Relaxed point defects in Ca3ZnGe3 (C2/m)

Each is one defect in a periodic cell, named by the atoms that it adds and removes. Nearby atoms may have rearranged, and its site needn't be the most stable one. Unless it was free, the lattice is the bulk crystal's, which may come from another functional.

One Ca vacancy (Ca29Ge30Zn10), relaxed in r2SCAN:
69
Lattice="-5.0283 0 13.2734 15.7041 0 -13.2989 21.042 11.2905 -13.3117" pbc="T T T"
Ca 29.865 9.048 -21.523
Ge 27.701 6.797 -20.488
Zn 25.765 6.794 -18.587
Ca 27.895 9.04 -18.411
Ge 21.781 4.514 -16.385
Ca 24.922 9.045 -16.348
Ca 22.491 6.772 -14.358
Ca 27.821 9.04 -14.368
Ge 20.245 4.51 -14.311
Ge 25.583 6.78 -14.324
Ge 16.528 2.272 -12.307
Ca 19.611 6.768 -12.264
Ge 21.866 9.018 -12.319
Ca 24.95 9.041 -12.272
Ge 14.978 2.275 -10.256
Ca 17.164 4.511 -10.287
Ca 22.502 6.779 -10.3
Ge 20.316 9.016 -10.269
Ca 17.219 9.09 -10.254
Ge 20.32 4.5 -10.23
Ca 14.184 4.521 -8.225
Ca 19.522 6.769 -8.238
Zn 10.987 0 -8.016
Zn 16.172 2.156 -8.031
Zn 16.299 6.778 -8.014
Zn 21.51 9.135 -8.044
Ge 11.98 2.267 -7.172
Ge 17.335 4.493 -7.202
Ge 17.318 9.023 -7.185
Ge 14.355 2.25 -6.17
Ge 19.692 9.041 -6.183
Ge 9.04 0 -6.104
Ge 14.364 6.772 -6.131
Zn 10.091 2.259 -5.29
Zn 15.399 4.497 -5.301
Zn 15.429 9.031 -5.303
Ca 12.24 0 -5.18
Ca 12.202 4.523 -5.099
Ca 17.539 6.767 -5.112
Ge 6.071 0 -3.104
Ca 14.556 2.246 -3.062
Ge 11.413 2.258 -3.103
Ge 11.415 6.776 -3.099
Ge 16.751 9.032 -3.116
Ca 9.227 0 -3.028
Ca 9.219 4.512 -3.022
Ca 14.557 6.779 -3.034
Ca 6.779 2.251 -1.057
Ca 12.125 4.518 -1.072
Ca 1.445 0 -1.041
Ge 4.542 0 -1.021
Ge 9.883 2.258 -1.021
Ge 15.22 9.032 -1.034
Ge 6.132 0 0.994
Ca 9.246 0 1.033
Ca 3.908 2.25 1.04
Ge 6.152 4.502 1
Ca 9.244 4.523 1.022
Ge 11.49 6.788 0.987
Ca 1.365 0 3.049
Ca 6.853 2.2 3.032
Ge 4.587 0 3.068
Ge 9.954 6.791 3.056
Ca 3.794 2.242 5.062
Zn 5.933 4.513 5.272
Ge 1.656 0 6.099
Ge 3.998 4.518 7.155
Zn -0.291 0 7.89
Ca 1.824 2.25 8.174

One Zn vacancy (Ca30Ge30Zn9), relaxed in r2SCAN:
69
Lattice="-5.0283 0 13.2734 15.7041 0 -13.2989 21.042 11.2905 -13.3117" pbc="T T T"
Ca 29.891 9.05 -21.538
Ge 27.698 6.798 -20.471
Zn 25.753 6.771 -18.612
Ca 27.737 9.215 -18.44
Ge 21.763 4.5 -16.405
Ca 24.934 9.069 -16.326
Ca 22.483 6.768 -14.365
Ca 27.836 9.049 -14.362
Ge 20.237 4.516 -14.322
Ge 25.575 6.775 -14.335
Ge 16.522 2.273 -12.29
Ca 19.607 6.779 -12.27
Ge 21.859 9.018 -12.303
Ca 24.96 9.037 -12.277
Ca 17.161 4.514 -10.292
Ca 22.499 6.777 -10.305
Ca 17.182 9.041 -10.284
Ge 14.971 2.254 -10.208
Ge 20.3 4.522 -10.249
Ge 20.309 9.036 -10.221
Ca 14.159 4.525 -8.221
Ca 19.497 6.766 -8.234
Zn 10.986 0 -7.998
Zn 16.282 2.237 -8.005
Zn 16.28 6.767 -8.042
Zn 21.62 9.053 -8.018
Ge 12.003 2.288 -7.19
Ge 17.332 4.492 -7.185
Ge 17.341 9.002 -7.203
Ge 9.033 0 -6.109
Ge 14.32 2.284 -6.091
Ge 14.37 6.804 -6.139
Ge 19.658 9.006 -6.104
Zn 10.068 2.242 -5.292
Zn 15.387 4.52 -5.326
Zn 15.406 9.048 -5.305
Ca 12.289 0 -5.096
Ca 12.19 4.526 -5.1
Ca 17.528 6.765 -5.113
Ge 11.421 2.256 -3.097
Ge 11.397 6.791 -3.119
Ca 14.539 6.797 -3.052
Ge 16.759 9.035 -3.11
Ge 6.091 0 -3.007
Ca 9.196 0 -3.006
Ca 14.568 2.222 -3.04
Ca 9.201 4.493 -3.04
Ca 6.795 2.241 -1.051
Ca 12.116 4.523 -1.078
Ca 1.446 0 -1.031
Ge 4.569 0 -0.973
Ge 9.891 2.256 -1.019
Ge 15.229 9.034 -1.032
Ge 6.176 0 1.012
Ca 9.249 0 1.031
Ca 3.918 2.254 1.035
Ge 6.143 4.512 0.985
Ca 9.241 4.512 1.016
Ge 11.481 6.778 0.972
Ca 1.498 0 2.938
Ca 6.816 2.249 3.002
Ge 9.934 6.768 3.037
Ge 4.633 0 3.058
Ca 3.821 2.24 5.047
Ca -1.434 0 5.225
Zn 5.914 4.524 5.244
Ge 1.8 0 5.845
Ge 4.003 4.486 7.147
Ca 1.667 2.075 8.145

One Ge vacancy (Ca30Ge29Zn10), relaxed in r2SCAN:
69
Lattice="-5.0283 0 13.2734 15.7041 0 -13.2989 21.042 11.2905 -13.3117" pbc="T T T"
Ca 29.868 8.999 -21.497
Ge 27.676 6.774 -20.471
Zn 25.751 6.769 -18.612
Ca 27.78 9.126 -18.407
Ge 21.75 4.511 -16.39
Ca 24.926 9.073 -16.323
Ca 22.466 6.771 -14.351
Ge 20.217 4.516 -14.312
Ge 25.555 6.776 -14.325
Ca 27.81 9.052 -14.347
Ge 16.487 2.27 -12.276
Ca 19.579 6.775 -12.266
Ge 21.824 9.022 -12.289
Ca 24.926 9.034 -12.259
Ca 17.138 4.512 -10.28
Ca 22.476 6.779 -10.293
Ca 17.144 9.04 -10.277
Ge 14.923 2.272 -10.212
Ge 20.284 4.528 -10.236
Ge 20.261 9.019 -10.225
Ca 14.152 4.511 -8.213
Ca 19.49 6.781 -8.226
Zn 10.95 0.001 -7.966
Zn 16.317 2.199 -8.025
Zn 16.272 6.774 -8.023
Zn 21.655 9.093 -8.038
Ge 12.009 2.275 -7.192
Ge 17.31 4.517 -7.185
Ge 17.347 9.017 -7.205
Ge 14.34 2.249 -6.089
Ge 14.35 6.8 -6.122
Ge 19.678 9.042 -6.102
Ge 8.922 0.001 -6.03
Zn 10.084 2.204 -5.281
Zn 15.385 4.523 -5.326
Zn 15.422 9.088 -5.294
Ca 12.265 0.001 -5.082
Ca 12.187 4.512 -5.087
Ca 17.525 6.78 -5.1
Ge 11.418 2.261 -3.079
Ge 11.384 6.781 -3.104
Ge 16.756 9.031 -3.092
Ge 6.09 0.001 -3.01
Ca 9.187 0.001 -3.003
Ca 14.56 2.219 -3.037
Ca 9.193 4.497 -3.026
Ca 14.531 6.795 -3.039
Ca 12.1 4.52 -1.065
Ca 1.424 0.001 -1.018
Ge 4.529 0.001 -0.974
Ca 6.768 2.24 -1.035
Ge 9.87 2.258 -1.012
Ge 15.208 9.034 -1.025
Ge 6.099 0.001 1.037
Ca 9.206 0.001 1.028
Ge 6.119 4.514 0.994
Ca 9.212 4.517 1.02
Ge 11.457 6.778 0.981
Ca 3.884 2.257 1.053
Ca 1.41 0.001 2.962
Ca 6.777 2.252 3.009
Ge 4.571 0.001 3.13
Ge 9.917 6.764 3.051
Ca 3.798 2.293 5.089
Ca -1.448 0.001 5.171
Zn 5.905 4.518 5.263
Zn 1.774 0.001 5.889
Ge 3.984 4.492 7.164
Ca 1.71 2.166 8.179
